Relaxed structures from a DFT study of the C54 TiSi2(001) / CsCl-type IrAl(110) junction

They can include metastable forms and reference structures, such as a clean host or a free molecule. Learned potentials proposed many of the starting structures, and made any amorphous part.

The stack (Al40Ir40Si50Ti25), relaxed in r2SCAN under constraints:
155
Lattice="8.366 0 0 -4.1523 11.934 0 0 0 33" pbc="T T F"
Si 0.682 1.221 6.504
Si 3.507 1.166 6.504
Ti 6.278 1.193 6.5
Si -0.67 3.552 6.504
Ti 2.101 3.58 6.5
Si 4.872 3.608 6.504
Si 3.519 5.939 6.504
Ti -2.076 5.967 6.5
Si 0.695 5.995 6.504
Si -0.658 8.326 6.504
Ti 2.113 8.354 6.5
Si 4.884 8.382 6.504
Ti -2.064 10.741 6.5
Si 3.531 10.713 6.504
Si 0.707 10.768 6.504
Ti 0 0 8.633
Si 2.771 0.028 8.629
Si 1.418 2.359 8.629
Ti 4.189 2.387 8.633
Si 6.96 2.415 8.629
Si 5.607 4.746 8.629
Ti 0.012 4.774 8.633
Si 2.783 4.801 8.629
Si 1.431 7.133 8.629
Si -1.394 7.188 8.629
Ti 4.201 7.16 8.633
Si -2.746 9.519 8.629
Ti 0.025 9.547 8.633
Si 2.795 9.575 8.629
Si 1.443 11.906 8.629
Ti 4.183 0 10.754
Si 6.935 0.027 10.783
Si 5.614 2.344 10.763
Ti 0.001 2.375 10.754
Si 2.762 2.414 10.777
Si 1.434 4.734 10.757
Si -1.401 4.813 10.762
Ti 4.195 4.766 10.755
Si 5.615 7.121 10.762
Ti 0.019 7.168 10.755
Si 2.78 7.201 10.757
Si 1.451 9.52 10.777
Si -1.4 9.591 10.763
Ti 4.213 9.559 10.754
Si -2.722 11.908 10.783
Si 7.696 1.15 12.892
Si 4.861 1.213 12.882
Si 0.671 3.619 12.854
Si 3.523 3.55 12.872
Ti 6.29 3.583 12.891
Si -0.64 5.921 12.875
Ti 2.107 5.967 12.894
Si 4.854 6.013 12.875
Si 3.543 8.315 12.854
Ti -2.076 8.352 12.891
Si 0.691 8.384 12.872
Si -0.647 10.721 12.882
Si -3.482 10.784 12.892
Ti 2.093 1.207 12.978
Ti 2.121 10.727 12.977
Ti 2.09 3.492 14.946
Ti 2.124 8.443 14.946
Ti 6.264 1.191 14.976
Si -0.639 3.701 14.986
Si 4.887 3.662 14.983
Si 0.741 5.889 15.04
Ti -2.076 5.967 14.972
Si 3.473 6.046 15.04
Si 4.853 8.234 14.987
Si -0.673 8.274 14.983
Ti -2.05 10.745 14.976
Si 3.592 1.244 15.057
Si 0.595 1.289 15.065
Si 3.619 10.645 15.065
Si 0.622 10.69 15.056
Ir -4.152 11.932 17.047
Ir 0.031 11.932 17.083
Ir 0.005 2.976 17.212
Ir 4.189 2.998 17.194
Ir 0.025 8.931 17.196
Ir 4.209 8.954 17.213
Al 2.099 1.518 17.285
Al 6.29 4.46 17.274
Ir -0.016 5.975 17.338
Ir 4.229 5.955 17.338
Al -2.077 7.47 17.274
Al 2.115 10.412 17.284
Al 2.098 4.541 17.365
Al 2.116 7.389 17.364
Al 6.277 1.497 17.524
Al -2.063 10.433 17.523
Ir 2.094 0.034 19.424
Al 0.005 1.484 19.39
Al 4.185 1.492 19.39
Ir 2.099 2.976 19.42
Ir 6.283 2.997 19.445
Al 0.011 4.47 19.402
Al 4.195 4.465 19.402
Al 0.018 7.465 19.403
Al 4.203 7.46 19.402
Ir -2.07 8.933 19.446
Ir 2.115 8.954 19.421
Al 0.028 10.438 19.39
Al 4.208 10.446 19.39
Ir 2.119 11.896 19.424
Ir 2.107 5.965 19.463
Ir 6.29 5.965 19.457
Ir 0.005 2.981 21.531
Ir 4.194 2.981 21.531
Ir 0.021 5.965 21.545
Ir 4.193 5.965 21.545
Ir 0.019 8.949 21.531
Ir 4.208 8.949 21.531
Ir 0.031 11.932 21.526
Ir 4.214 11.932 21.523
Al 2.096 1.498 21.589
Al 6.278 1.486 21.581
Al 2.103 4.468 21.584
Al 6.287 4.486 21.59
Al -2.073 7.444 21.59
Al 2.111 7.462 21.584
Al -2.065 10.444 21.581
Al 2.118 10.432 21.589
Al 0.004 1.49 23.675
Al 4.187 1.49 23.675
Ir 2.099 2.981 23.675
Ir 6.282 2.981 23.675
Al 0.011 4.473 23.675
Al 4.194 4.473 23.675
Ir -2.076 5.965 23.675
Ir 2.107 5.965 23.675
Al 0.019 7.457 23.675
Al 4.202 7.457 23.675
Ir -2.069 8.948 23.675
Ir 2.114 8.948 23.675
Al 0.027 10.44 23.675
Al 4.21 10.44 23.675
Ir -2.061 11.932 23.675
Ir 2.122 11.932 23.675
Al 2.095 1.49 25.804
Al 6.278 1.49 25.804
Ir 0.008 2.981 25.804
Ir 4.191 2.981 25.804
Al 2.103 4.473 25.804
Al 6.286 4.473 25.804
Ir 0.015 5.965 25.804
Ir 4.198 5.965 25.804
Al -2.072 7.457 25.804
Al 2.111 7.457 25.804
Ir 0.023 8.948 25.804
Ir 4.206 8.948 25.804
Al -2.065 10.44 25.804
Al 2.118 10.44 25.804
Ir -4.152 11.932 25.804
Ir 0.031 11.932 25.804

The stack (Al40Ir40Si50Ti25), relaxed in r2SCAN under constraints:
155
Lattice="8.366 0 0 -4.1523 11.934 0 0 0 33" pbc="T T F"
Si 0.682 1.221 6.504
Si 3.507 1.166 6.504
Ti 6.278 1.193 6.5
Si -0.67 3.552 6.504
Ti 2.101 3.58 6.5
Si 4.872 3.608 6.504
Si 3.519 5.939 6.504
Ti -2.076 5.967 6.5
Si 0.695 5.995 6.504
Si -0.658 8.326 6.504
Ti 2.113 8.354 6.5
Si 4.884 8.382 6.504
Ti -2.064 10.741 6.5
Si 3.531 10.713 6.504
Si 0.707 10.768 6.504
Ti 0 0 8.633
Si 2.771 0.028 8.629
Si 1.418 2.359 8.629
Ti 4.189 2.387 8.633
Si 6.96 2.415 8.629
Si 5.607 4.746 8.629
Ti 0.012 4.774 8.633
Si 2.783 4.801 8.629
Si 1.431 7.133 8.629
Si -1.394 7.188 8.629
Ti 4.201 7.16 8.633
Si -2.746 9.519 8.629
Ti 0.025 9.547 8.633
Si 2.795 9.575 8.629
Si 1.443 11.906 8.629
Si 6.935 0.025 10.783
Si 5.615 2.346 10.759
Ti 0.005 2.376 10.756
Si 2.773 2.425 10.766
Si 1.428 4.735 10.763
Si -1.404 4.813 10.762
Ti 4.195 4.775 10.758
Si 5.62 7.125 10.769
Ti 0.02 7.173 10.756
Si 2.776 7.203 10.76
Si 1.457 9.524 10.784
Si -1.4 9.581 10.77
Ti 4.211 9.554 10.751
Si -2.728 11.899 10.767
Ti 0.026 11.928 10.751
Ti 2.1 1.2 12.907
Si 4.849 1.224 12.857
Si 7.698 1.158 12.877
Si 3.534 3.542 12.883
Si 0.669 3.623 12.872
Ti 6.286 3.58 12.9
Si -0.646 5.926 12.868
Ti 2.104 5.968 12.899
Si 4.859 6.003 12.882
Ti -2.074 8.345 12.92
Si 3.539 8.328 12.861
Si 0.693 8.393 12.88
Si -0.653 10.709 12.888
Si -3.474 10.769 12.887
Ti 2.119 10.744 13.005
Ti 6.26 1.095 14.947
Si 0.671 1.308 14.994
Si 3.556 1.293 14.993
Ti 2.101 3.541 14.972
Si 4.915 3.529 15.028
Si -0.683 3.68 15.03
Si 0.693 5.863 15.02
Ti -2.074 6.02 14.968
Si 3.482 5.996 15.017
Si -0.629 8.24 15.007
Si 4.826 8.266 15.003
Ti 2.131 8.438 14.951
Ti -2.066 10.743 14.987
Si 3.65 10.729 15.085
Si 0.586 10.778 15.086
Ir -0.006 0.34 17.087
Ir 4.183 0.337 17.134
Ir 0.031 9.29 17.066
Ir 4.205 9.289 17.115
Al 2.099 1.852 17.266
Ir 0.027 3.327 17.323
Ir 4.168 3.353 17.324
Al 6.291 4.765 17.325
Al 2.098 4.858 17.312
Ir 0.003 6.302 17.306
Ir 4.215 6.275 17.306
Al -2.076 7.769 17.269
Al 2.119 10.786 17.294
Al 6.274 1.893 17.444
Al 2.114 7.748 17.473
Al -2.065 10.781 17.529
Ir 6.275 0.322 19.415
Ir 2.093 0.365 19.427
Al 0.005 1.821 19.396
Al 4.185 1.83 19.399
Al 0.012 4.815 19.419
Al 4.195 4.816 19.424
Al 0.017 7.807 19.396
Al 4.204 7.799 19.398
Ir -2.07 9.26 19.425
Ir 2.115 9.313 19.418
Al 0.028 10.778 19.389
Al 4.209 10.785 19.389
Ir 2.098 3.319 19.456
Ir 6.283 3.328 19.471
Ir -2.074 6.31 19.45
Ir 2.106 6.299 19.471
Ir 0.003 0.338 21.526
Ir 4.181 0.338 21.528
Ir 0.003 3.32 21.549
Ir 4.196 3.321 21.549
Ir 0.019 6.309 21.548
Ir 4.194 6.309 21.548
Ir 0.02 9.292 21.525
Ir 4.207 9.291 21.528
Al 2.096 1.841 21.593
Al 6.279 1.825 21.587
Al 2.102 4.804 21.595
Al 6.287 4.824 21.594
Al -2.073 7.788 21.593
Al 2.11 7.804 21.588
Al -2.065 10.781 21.58
Al 2.118 10.783 21.59
Ir 2.091 0.339 23.68
Ir 6.274 0.339 23.68
Al 0.004 1.831 23.68
Al 4.187 1.831 23.68
Ir 2.099 3.323 23.68
Ir 6.282 3.323 23.68
Al 0.011 4.814 23.68
Al 4.194 4.814 23.68
Ir -2.076 6.306 23.68
Ir 2.107 6.306 23.68
Al 0.019 7.798 23.68
Al 4.202 7.798 23.68
Ir -2.069 9.29 23.68
Ir 2.114 9.29 23.68
Al 0.027 10.782 23.68
Al 4.21 10.782 23.68
Ir 0 0.339 25.809
Ir 4.183 0.339 25.809
Al 2.095 1.831 25.809
Al 6.278 1.831 25.809
Ir 0.008 3.323 25.809
Ir 4.191 3.323 25.809
Al 2.103 4.814 25.809
Al 6.286 4.814 25.809
Ir 0.015 6.306 25.809
Ir 4.198 6.306 25.809
Al -2.072 7.798 25.809
Al 2.111 7.798 25.809
Ir 0.023 9.29 25.809
Ir 4.206 9.29 25.809
Al -2.065 10.782 25.809
Al 2.118 10.782 25.809

The stack (Al39Ir39Si50Ti25), relaxed in r2SCAN under constraints:
153
Lattice="8.366 0 0 -4.1523 11.934 0 0 0 33" pbc="T T F"
Si 0.682 1.221 6.504
Si 3.507 1.166 6.504
Ti 6.278 1.193 6.5
Si -0.67 3.552 6.504
Ti 2.101 3.58 6.5
Si 4.872 3.608 6.504
Si 3.519 5.939 6.504
Ti -2.076 5.967 6.5
Si 0.695 5.995 6.504
Si -0.658 8.326 6.504
Ti 2.113 8.354 6.5
Si 4.884 8.382 6.504
Ti -2.064 10.741 6.5
Si 3.531 10.713 6.504
Si 0.707 10.768 6.504
Ti 0 0 8.633
Si 2.771 0.028 8.629
Si 1.418 2.359 8.629
Ti 4.189 2.387 8.633
Si 6.96 2.415 8.629
Si 5.607 4.746 8.629
Ti 0.012 4.774 8.633
Si 2.783 4.801 8.629
Si 1.431 7.133 8.629
Si -1.394 7.188 8.629
Ti 4.201 7.16 8.633
Si -2.746 9.519 8.629
Ti 0.025 9.547 8.633
Si 2.795 9.575 8.629
Si 1.443 11.906 8.629
Ti 0.013 7.147 10.738
Si 5.621 7.114 10.737
Si 2.783 7.179 10.743
Si -1.385 9.617 10.748
Ti 4.213 9.561 10.733
Ti 4.198 0.026 10.787
Si 6.94 0.051 10.789
Si 5.628 2.347 10.812
Ti -0.005 2.372 10.8
Si 2.757 2.404 10.797
Si 1.43 4.71 10.762
Ti 4.19 4.749 10.753
Si -1.412 4.79 10.783
Si 1.435 9.508 10.759
Si -2.728 11.922 10.79
Si 4.863 6.003 12.831
Si 3.534 8.319 12.798
Ti -2.084 8.36 12.834
Si 0.639 8.395 12.846
Si 3.533 3.514 12.888
Si 0.676 3.615 12.914
Si -0.642 5.946 12.872
Ti 2.085 5.975 12.874
Si -0.624 10.714 12.89
Ti 2.103 10.726 12.902
Si -3.496 10.774 12.851
Ti 2.1 1.179 13.003
Si 4.911 1.22 13.01
Si 7.629 1.176 13.002
Ti 6.278 3.613 13
Ti 6.282 5.944 14.918
Si 3.523 6.073 14.925
Si 4.88 8.287 14.919
Ti 2.149 8.37 14.859
Ti -2.066 10.783 14.928
Ti 2.098 3.582 14.969
Si 3.52 10.62 14.953
Si 0.579 1.132 15.095
Si 3.631 1.064 15.108
Si -0.583 3.642 15.088
Si 4.757 3.724 15.06
Si 0.665 6.326 15.052
Si -0.807 8.387 15.072
Si 0.658 10.458 15.074
Ti 6.282 1.14 15.264
Ir 4.129 2.519 17.036
Ir -0.009 5.21 17.047
Ir 4.276 11.409 17.034
Ir 0.012 2.363 17.089
Ir 4.217 5.449 17.12
Ir 0.024 11.573 17.085
Al 2.001 6.953 17.203
Ir 4.169 8.442 17.195
Al 2.034 9.941 17.206
Al 2.088 0.957 17.266
Al 6.254 3.863 17.25
Al -1.938 7.047 17.26
Al -1.916 9.83 17.303
Al 2.099 3.926 17.471
Al -0.054 0.923 19.243
Al 0.012 6.961 19.206
Al 0.039 9.891 19.201
Al 4.225 0.974 19.26
Ir 6.271 2.437 19.299
Al -0.013 3.904 19.31
Al 4.203 3.935 19.297
Ir 6.294 5.433 19.3
Ir 2.09 5.46 19.342
Al 4.198 6.939 19.269
Ir -2.072 8.421 19.337
Ir 2.09 8.411 19.313
Al 4.191 9.935 19.26
Ir -2.06 11.409 19.336
Ir 2.108 11.398 19.281
Ir 2.09 2.413 19.376
Al 6.266 0.946 21.433
Ir -0.003 2.433 21.424
Ir 4.181 2.446 21.425
Al 6.279 3.926 21.425
Ir 0.005 5.436 21.41
Ir 4.19 5.435 21.413
Ir 0.008 8.42 21.418
Ir 4.199 8.421 21.436
Al 2.107 9.919 21.414
Ir 0.022 11.398 21.412
Ir 4.202 11.4 21.416
Al 2.088 0.938 21.475
Al 2.09 3.945 21.468
Al -2.081 6.922 21.453
Al 2.1 6.949 21.461
Al -2.074 9.908 21.458
Al -0.006 0.956 23.552
Al 4.177 0.956 23.552
Ir 2.089 2.448 23.552
Ir 6.272 2.448 23.552
Al 0.001 3.94 23.552
Al 4.184 3.94 23.552
Ir 2.097 5.432 23.552
Ir 6.28 5.432 23.552
Al 0.009 6.923 23.552
Al 4.192 6.923 23.552
Ir -2.079 8.415 23.552
Ir 2.104 8.415 23.552
Al 0.017 9.907 23.552
Al 4.2 9.907 23.552
Ir -2.071 11.399 23.552
Ir 2.112 11.399 23.552
Al 2.085 0.956 25.68
Al 6.268 0.956 25.68
Ir -0.003 2.448 25.68
Ir 4.18 2.448 25.68
Al 2.093 3.94 25.68
Al 6.276 3.94 25.68
Ir 0.005 5.432 25.68
Ir 4.188 5.432 25.68
Al -2.083 6.923 25.68
Al 2.1 6.923 25.68
Ir 0.013 8.415 25.68
Ir 4.196 8.415 25.68
Al -2.075 9.907 25.68
Al 2.108 9.907 25.68
Ir 0.02 11.399 25.68
Ir 4.203 11.399 25.68

The stack (Al40Ir40Si50Ti25), relaxed in r2SCAN under constraints:
155
Lattice="8.366 0 0 -4.1523 11.934 0 0 0 33" pbc="T T F"
Si 0.682 1.221 6.504
Si 3.507 1.166 6.504
Ti 6.278 1.193 6.5
Si -0.67 3.552 6.504
Ti 2.101 3.58 6.5
Si 4.872 3.608 6.504
Si 3.519 5.939 6.504
Ti -2.076 5.967 6.5
Si 0.695 5.995 6.504
Si -0.658 8.326 6.504
Ti 2.113 8.354 6.5
Si 4.884 8.382 6.504
Ti -2.064 10.741 6.5
Si 3.531 10.713 6.504
Si 0.707 10.768 6.504
Ti 0 0 8.633
Si 2.771 0.028 8.629
Si 1.418 2.359 8.629
Ti 4.189 2.387 8.633
Si 6.96 2.415 8.629
Si 5.607 4.746 8.629
Ti 0.012 4.774 8.633
Si 2.783 4.801 8.629
Si 1.431 7.133 8.629
Si -1.394 7.188 8.629
Ti 4.201 7.16 8.633
Si -2.746 9.519 8.629
Ti 0.025 9.547 8.633
Si 2.795 9.575 8.629
Si 1.443 11.906 8.629
Si 2.76 2.411 10.734
Ti 4.195 4.774 10.727
Si 5.631 7.137 10.735
Ti 4.185 0.009 10.768
Si 6.946 0.036 10.8
Ti -0.003 2.371 10.754
Si 5.615 2.351 10.794
Si -1.399 4.769 10.784
Si 1.424 4.779 10.783
Ti 0.027 7.177 10.754
Si 2.775 7.197 10.794
Si 1.444 9.513 10.8
Ti 4.206 9.539 10.768
Si -1.39 9.594 10.774
Si -2.738 11.888 10.774
Si 0.818 3.511 12.79
Si 3.541 3.457 12.812
Si -0.793 6.037 12.79
Si 4.85 6.091 12.812
Ti 2.107 1.181 12.905
Si 7.69 1.173 12.923
Si 4.869 1.264 12.926
Si 3.521 8.284 12.926
Ti -2.082 8.366 12.906
Si 0.702 8.376 12.923
Si -0.661 10.694 12.905
Si -3.466 10.787 12.905
Ti 6.258 3.597 12.98
Ti 2.134 5.95 12.98
Ti 2.119 10.741 12.98
Si 0.013 4.774 14.625
Si 4.196 4.775 14.748
Si 0.748 1.182 15.045
Ti 2.11 3.488 15.041
Ti -2.084 6.061 15.041
Si -0.72 8.362 15.046
Ti 6.258 1.007 15.064
Si 3.449 1.197 15.069
Si 4.939 8.345 15.069
Ti 2.132 8.543 15.065
Ti -2.065 10.737 15.128
Si 0.646 10.742 15.11
Si 3.591 10.743 15.11
Si 6.327 3.477 15.559
Si 2.065 6.075 15.558
Ir 2.083 1.754 17.293
Al 4.151 3.289 17.335
Al 4.242 6.269 17.332
Ir -2.055 7.803 17.293
Ir 2.121 10.745 17.301
Al -0.013 0.281 17.404
Al 4.197 0.283 17.402
Al 0.05 3.3 17.409
Al -0.022 6.259 17.408
Al 0.04 9.276 17.404
Al 4.198 9.275 17.401
Ir 6.286 1.884 17.51
Ir 2.108 7.673 17.512
Ir 2.101 4.764 17.551
Ir 6.293 4.795 17.551
Ir -2.062 10.747 17.62
Al 6.276 0.283 19.543
Al 2.118 9.275 19.542
Al 2.094 0.337 19.576
Ir 0.007 1.792 19.592
Ir 4.186 1.793 19.575
Al 2.104 3.245 19.58
Al 6.281 3.304 19.63
Ir 0.014 4.779 19.63
Ir 4.197 4.779 19.608
Al -2.076 6.312 19.58
Al 2.113 6.254 19.63
Ir 0.021 7.766 19.592
Ir 4.208 7.765 19.575
Al -2.066 9.221 19.576
Ir 0.053 10.746 19.607
Ir 4.189 10.745 19.607
Al -0.002 0.3 21.724
Al 4.189 0.302 21.72
Ir 2.099 1.791 21.712
Ir 6.278 1.793 21.708
Al 0.01 3.284 21.729
Al 4.193 3.288 21.72
Ir 2.106 4.772 21.723
Ir 6.288 4.785 21.723
Al 0.018 6.274 21.73
Al 4.201 6.27 21.72
Ir -2.071 7.767 21.712
Ir 2.116 7.764 21.708
Al 0.029 9.258 21.724
Al 4.205 9.255 21.72
Ir -2.062 10.746 21.701
Ir 2.121 10.746 21.717
Al 2.094 0.304 23.837
Al 6.277 0.304 23.837
Ir 0.006 1.795 23.837
Ir 4.189 1.795 23.837
Al 2.102 3.287 23.837
Al 6.285 3.287 23.837
Ir 0.014 4.779 23.837
Ir 4.197 4.779 23.837
Al -2.074 6.271 23.837
Al 2.109 6.271 23.837
Ir 0.022 7.762 23.837
Ir 4.205 7.762 23.837
Al -2.066 9.254 23.837
Al 2.117 9.254 23.837
Ir 0.029 10.746 23.837
Ir 4.212 10.746 23.837
Al 0.002 0.304 25.966
Al 4.185 0.304 25.966
Ir 2.098 1.795 25.966
Ir 6.281 1.795 25.966
Al 0.01 3.287 25.966
Al 4.193 3.287 25.966
Ir 2.105 4.779 25.966
Ir 6.288 4.779 25.966
Al 0.018 6.271 25.966
Al 4.201 6.271 25.966
Ir -2.07 7.762 25.966
Ir 2.113 7.762 25.966
Al 0.025 9.254 25.966
Al 4.208 9.254 25.966
Ir -2.062 10.746 25.966
Ir 2.121 10.746 25.966

The stack (Al40Ir40Si50Ti25), relaxed in r2SCAN under constraints:
155
Lattice="8.366 0 0 -4.1523 11.934 0 0 0 33" pbc="T T F"
Si 0.682 1.221 6.504
Si 3.507 1.166 6.504
Ti 6.278 1.193 6.5
Si -0.67 3.552 6.504
Ti 2.101 3.58 6.5
Si 4.872 3.608 6.504
Si 3.519 5.939 6.504
Ti -2.076 5.967 6.5
Si 0.695 5.995 6.504
Si -0.658 8.326 6.504
Ti 2.113 8.354 6.5
Si 4.884 8.382 6.504
Ti -2.064 10.741 6.5
Si 3.531 10.713 6.504
Si 0.707 10.768 6.504
Ti 0 0 8.633
Si 2.771 0.028 8.629
Si 1.418 2.359 8.629
Ti 4.189 2.387 8.633
Si 6.96 2.415 8.629
Si 5.607 4.746 8.629
Ti 0.012 4.774 8.633
Si 2.783 4.801 8.629
Si 1.431 7.133 8.629
Si -1.394 7.188 8.629
Ti 4.201 7.16 8.633
Si -2.746 9.519 8.629
Ti 0.025 9.547 8.633
Si 2.795 9.575 8.629
Si 1.443 11.906 8.629
Ti 4.183 0.01 10.741
Ti 4.208 9.536 10.743
Si 6.951 0.052 10.765
Ti 0.007 2.401 10.754
Si 2.773 2.437 10.776
Si 5.605 2.352 10.783
Si 1.434 4.741 10.794
Si -1.408 4.807 10.793
Ti 4.196 4.774 10.774
Ti 0.018 7.147 10.758
Si 5.619 7.112 10.779
Si 2.787 7.195 10.785
Si 1.44 9.494 10.768
Si -1.387 9.572 10.758
Si -2.741 11.904 10.76
Si -0.653 10.706 12.837
Si -3.486 10.78 12.844
Ti 2.093 1.196 12.901
Si 4.839 1.233 12.884
Si 7.705 1.159 12.88
Si 3.504 3.528 12.921
Si 0.684 3.627 12.916
Si -0.661 5.92 12.92
Si 4.885 6.024 12.922
Si 3.548 8.317 12.89
Ti -2.07 8.356 12.907
Si 0.689 8.391 12.887
Ti 2.119 10.742 12.879
Ti 6.287 3.566 12.956
Ti 2.103 5.982 12.96
Si 0.704 10.746 14.931
Si 0.732 1.068 15.047
Ti -2.066 10.739 15.011
Si 3.518 10.77 14.956
Si 3.416 1.085 15.062
Ti 6.286 1.189 15.066
Si -0.699 3.509 15.11
Si 4.905 3.521 15.113
Ti 2.104 3.626 15.124
Ti 6.287 5.919 15.127
Si 0.724 6.031 15.114
Si 3.49 6.015 15.116
Ti 2.105 8.36 15.077
Si -0.713 8.473 15.068
Si 4.971 8.456 15.064
Ir 2.103 0.351 17.323
Ir 6.288 3.284 17.29
Ir 2.115 6.207 17.29
Ir -2.061 9.139 17.318
Al -0.018 1.802 17.374
Al 4.225 1.804 17.384
Al 0.02 4.746 17.368
Al 4.201 4.747 17.375
Al 0.057 7.688 17.38
Al 4.184 7.682 17.381
Al -0.006 10.705 17.381
Al 4.265 10.702 17.387
Ir 6.28 0.221 17.463
Ir 2.128 9.25 17.487
Ir 2.105 3.249 17.586
Ir -2.066 6.239 17.592
Al 6.287 1.768 19.487
Al 6.295 4.709 19.547
Al 2.112 4.776 19.545
Al 2.121 7.713 19.497
Al -2.054 10.711 19.46
Ir 0.021 0.266 19.552
Ir 4.181 0.265 19.555
Al 2.104 1.73 19.564
Ir -0.005 3.247 19.579
Ir 4.22 3.249 19.581
Ir 0.046 6.237 19.582
Ir 4.189 6.236 19.583
Al -2.062 7.758 19.566
Ir 0.019 9.221 19.557
Ir 4.231 9.221 19.559
Al 2.128 10.712 19.571
Ir 2.101 0.262 21.672
Ir 6.285 0.268 21.665
Al 0.012 1.757 21.685
Al 4.199 1.757 21.685
Ir 2.109 3.249 21.671
Ir 6.292 3.246 21.685
Al 0.022 4.742 21.69
Al 4.205 4.742 21.692
Ir -2.066 6.235 21.672
Ir 2.117 6.238 21.686
Al 0.031 7.728 21.687
Al 4.211 7.728 21.687
Ir -2.057 9.224 21.675
Ir 2.124 9.218 21.666
Al 0.033 10.71 21.681
Al 4.224 10.71 21.68
Ir 0.011 0.267 23.798
Ir 4.194 0.267 23.798
Al 2.106 1.759 23.798
Al 6.289 1.759 23.798
Ir 0.018 3.251 23.798
Ir 4.201 3.251 23.798
Al 2.114 4.743 23.798
Al 6.297 4.743 23.798
Ir 0.026 6.234 23.798
Ir 4.209 6.234 23.798
Al -2.062 7.726 23.798
Al 2.121 7.726 23.798
Ir 0.034 9.218 23.798
Ir 4.217 9.218 23.798
Al -2.054 10.71 23.798
Al 2.129 10.71 23.798
Ir 2.102 0.267 25.926
Ir 6.285 0.267 25.926
Al 0.015 1.759 25.926
Al 4.198 1.759 25.926
Ir 2.11 3.251 25.926
Ir 6.293 3.251 25.926
Al 0.022 4.743 25.926
Al 4.205 4.743 25.926
Ir -2.065 6.234 25.926
Ir 2.118 6.234 25.926
Al 0.03 7.726 25.926
Al 4.213 7.726 25.926
Ir -2.058 9.218 25.926
Ir 2.125 9.218 25.926
Al 0.038 10.71 25.926
Al 4.221 10.71 25.926

The stack (Al39Ir39Si50Ti25), relaxed in r2SCAN under constraints:
153
Lattice="8.366 0 0 -4.1523 11.934 0 0 0 33" pbc="T T F"
Si 0.682 1.221 6.504
Si 3.507 1.166 6.504
Ti 6.278 1.193 6.5
Si -0.67 3.552 6.504
Ti 2.101 3.58 6.5
Si 4.872 3.608 6.504
Si 3.519 5.939 6.504
Ti -2.076 5.967 6.5
Si 0.695 5.995 6.504
Si -0.658 8.326 6.504
Ti 2.113 8.354 6.5
Si 4.884 8.382 6.504
Ti -2.064 10.741 6.5
Si 3.531 10.713 6.504
Si 0.707 10.768 6.504
Ti 0 0 8.633
Si 2.771 0.028 8.629
Si 1.418 2.359 8.629
Ti 4.189 2.387 8.633
Si 6.96 2.415 8.629
Si 5.607 4.746 8.629
Ti 0.012 4.774 8.633
Si 2.783 4.801 8.629
Si 1.431 7.133 8.629
Si -1.394 7.188 8.629
Ti 4.201 7.16 8.633
Si -2.746 9.519 8.629
Ti 0.025 9.547 8.633
Si 2.795 9.575 8.629
Si 1.443 11.906 8.629
Ti 4.19 0.007 10.733
Si 6.96 0.054 10.747
Ti 4.191 9.519 10.748
Si -2.736 11.887 10.746
Ti 0.01 2.401 10.762
Si 2.765 2.435 10.762
Si 5.615 2.378 10.773
Si -1.416 4.818 10.783
Si 1.441 4.751 10.79
Ti 4.196 4.79 10.767
Si 5.628 7.122 10.784
Ti 0.018 7.151 10.778
Si 2.767 7.189 10.808
Si 1.439 9.488 10.752
Si -1.399 9.556 10.757
Si -0.647 10.709 12.795
Ti 2.107 10.747 12.831
Si -3.53 10.778 12.823
Ti 2.08 1.191 12.878
Si 4.864 1.233 12.854
Si 7.713 1.16 12.886
Si 0.677 3.606 12.903
Si 3.524 3.553 12.873
Si -0.65 5.931 12.913
Si 4.862 6.031 12.915
Ti -2.1 8.384 12.934
Si 0.73 8.378 12.926
Ti 6.294 3.57 12.958
Ti 2.115 5.959 13.005
Si 3.508 8.318 12.957
Ti -2.041 10.719 14.845
Si 3.487 1.134 14.941
Si 0.687 10.777 14.899
Si 3.502 10.806 14.947
Ti 6.28 1.169 14.968
Si 4.806 3.502 15.012
Ti 2.122 3.618 14.961
Ti -2.06 5.973 14.985
Si -0.643 8.474 15.004
Si 0.686 0.901 15.063
Si -0.591 3.382 15.064
Si 3.61 6.001 15.092
Si 0.612 6.081 15.088
Ti 2.086 8.43 15.15
Si 4.764 8.718 15.147
Ir 0.014 4.679 17.022
Ir 4.259 7.372 17.037
Ir 4.14 4.516 17.095
Ir -0.037 7.55 17.091
Al 1.991 0.09 17.233
Ir 4.201 1.563 17.17
Ir -0.043 1.776 17.165
Al -2.18 9.131 17.219
Ir -0.024 10.539 17.159
Al 6.232 3.101 17.266
Al 2.088 6.149 17.29
Al 2.263 11.774 17.271
Al 2.091 3.053 17.463
Al -2.07 6.076 17.496
Al 4.094 9.134 19.045
Al 8.322 0.057 19.223
Al 0.031 9.073 19.246
Al 4.157 0.073 19.28
Ir 6.253 1.604 19.345
Al -0.029 3.115 19.346
Al 4.161 3.069 19.329
Al -0.008 6.115 19.33
Al 4.157 6.1 19.333
Ir 2.09 7.589 19.33
Ir -2.123 10.539 19.343
Ir 2.049 1.564 19.379
Ir 2.067 4.608 19.364
Ir 6.248 4.563 19.385
Ir -2.119 7.618 19.366
Ir 2.081 10.567 19.39
Ir -0.034 1.595 21.447
Ir 4.141 1.592 21.446
Ir -0.028 7.586 21.444
Ir 4.168 7.59 21.439
Ir 4.167 10.549 21.449
Al 2.046 0.085 21.492
Al 6.232 0.095 21.466
Al 2.056 3.092 21.494
Al 6.243 3.072 21.497
Ir -0.028 4.599 21.452
Ir 4.15 4.586 21.45
Al 2.072 6.119 21.472
Al 6.243 6.096 21.492
Al -2.118 9.084 21.485
Al 2.077 9.067 21.472
Ir -0.026 10.546 21.471
Al 4.139 0.115 23.582
Al 8.322 0.115 23.582
Ir 2.051 1.606 23.582
Ir 6.234 1.606 23.582
Al -0.037 3.098 23.582
Al 4.146 3.098 23.582
Ir 2.059 4.59 23.582
Ir 6.242 4.59 23.582
Al -0.029 6.082 23.582
Al 4.154 6.082 23.582
Ir -2.117 7.573 23.582
Ir 2.066 7.573 23.582
Al -0.021 9.065 23.582
Al 4.162 9.065 23.582
Ir -2.109 10.557 23.582
Ir 2.074 10.557 23.582
Al 2.047 0.115 25.711
Al 6.23 0.115 25.711
Ir -0.04 1.606 25.711
Ir 4.143 1.606 25.711
Al 2.055 3.098 25.711
Al 6.238 3.098 25.711
Ir -0.033 4.59 25.711
Ir 4.15 4.59 25.711
Al 2.063 6.082 25.711
Al 6.246 6.082 25.711
Ir -0.025 7.573 25.711
Ir 4.158 7.573 25.711
Al -2.113 9.065 25.711
Al 2.07 9.065 25.711
Ir -0.017 10.557 25.711
Ir 4.166 10.557 25.711
